Relaxed point defects in ScSbTeMg (P4/mmm)

Each is one defect in a periodic cell, named by the atoms that it adds and removes. Nearby atoms may have rearranged, and its site needn't be the most stable one. Unless it was free, the lattice is the bulk crystal's, which may come from another functional.

One interstitial H atom (HMg8Sb8Sc8Te8), relaxed in r2SCAN with the lattice free:
33
Lattice="8.323 0 5.9804 8.323 0 -5.9805 0 8.3874 -5.9805" pbc="T T T"
Sc 8.303 4.19 -6.054
Sc 4.164 4.312 -6.054
Sb 6.266 6.32 -6.054
Sb 10.36 6.301 -6.054
Sc 12.487 8.325 -6.054
Sc 4.141 8.371 -6.054
Te 8.328 0.054 -3.051
Mg 6.219 2.125 -3.089
Mg 10.442 2.125 -3.104
Te 4.165 4.239 -3.064
Te 8.328 4.196 -3.051
Te 12.488 4.239 -3.063
Mg 2.068 6.318 -3.064
Mg 6.265 6.318 -3.064
Mg 10.391 6.318 -3.064
Mg 14.588 6.318 -3.064
Mg 2.119 2.125 -3.023
Sc 8.307 0.049 -0.074
Sb 2.087 2.125 -0.074
Sb 6.14 2.125 -0.074
H 8.484 2.125 -0.074
Sb 10.534 2.125 -0.074
Sb 14.512 2.125 -0.074
Sc 8.307 4.201 -0.074
Sc 4.141 4.266 -0.074
Sb 6.266 6.317 -0.074
Sb 10.36 6.336 -0.074
Te 4.165 0.011 2.917
Te 12.488 0.011 2.916
Te 8.328 0.054 2.903
Mg 6.219 2.125 2.942
Te 8.328 4.196 2.903
Sc 8.303 0.06 5.907
